Relaxed crystal structures

Y3Ir4Ga4 (Immm), relaxed in r2SCAN:
{"group": "Immm", "cell": {"a": 13.712, "b": 7.076, "c": 4.197}, "sites": [["Y", "2d", 0.5, 0, 0.5], ["Y", "4e", 0.1273, 0, 0], ["Ga", "8n", 0.3294, 0.1924, 0], ["Ir", "4f", 0.218, 0.5, 0], ["Ir", "4h", 0, 0.1807, 0.5]]}

Y4Ir7Ga6 (Im-3m), no spin, relaxed in r2SCAN:
{"group": "Im-3m", "cell": {"a": 8.366}, "sites": [["Y", "8c", 0.25, 0.25, 0.25], ["Ir", "2a", 0, 0, 0], ["Ir", "12d", 0.25, 0, 0.5], ["Ga", "12e", 0.315, 0, 0]]}

Y2Ir3Ga3 (Im-3m), no spin, relaxed in r2SCAN:
{"group": "Im-3m", "cell": {"a": 8.517}, "sites": [["Y", "8c", 0.25, 0.25, 0.25], ["Ir", "12d", 0.25, 0, 0.5], ["Ga", "12e", 0.3348, 0, 0]]}

Y5Ir6Ga6 (Im-3m), no spin, relaxed in r2SCAN:
{"group": "Im-3m", "cell": {"a": 8.615}, "sites": [["Y", "8c", 0.25, 0.25, 0.25], ["Y", "2a", 0, 0, 0], ["Ir", "12d", 0.25, 0, 0.5], ["Ga", "12e", 0.3393, 0, 0]]}

YOsGa (Pnma), relaxed in r2SCAN:
{"group": "Pnma", "cell": {"a": 7.093, "b": 4.468, "c": 7.194}, "sites": [["Y", "4c", 0.015, 0.25, 0.6937], ["Os", "4c", 0.3333, 0.25, 0.4346], ["Ga", "4c", 0.1941, 0.25, 0.1041]]}

YIrGa (Pnma), no spin, relaxed in r2SCAN:
{"group": "Pnma", "cell": {"a": 7.018, "b": 4.434, "c": 7.312}, "sites": [["Y", "4c", 0.0107, 0.25, 0.6935], ["Ir", "4c", 0.332, 0.25, 0.4335], ["Ga", "4c", 0.1961, 0.25, 0.1051]]}

YIrGa (P-62m), relaxed in r2SCAN:
{"group": "P-62m", "cell": {"a": 7.138, "c": 3.879}, "sites": [["Y", "3g", 0.5903, 0, 0.5], ["Ga", "3f", 0.2482, 0, 0], ["Ir", "2c", "1/3", "2/3", 0], ["Ir", "1b", 0, 0, 0.5]]}
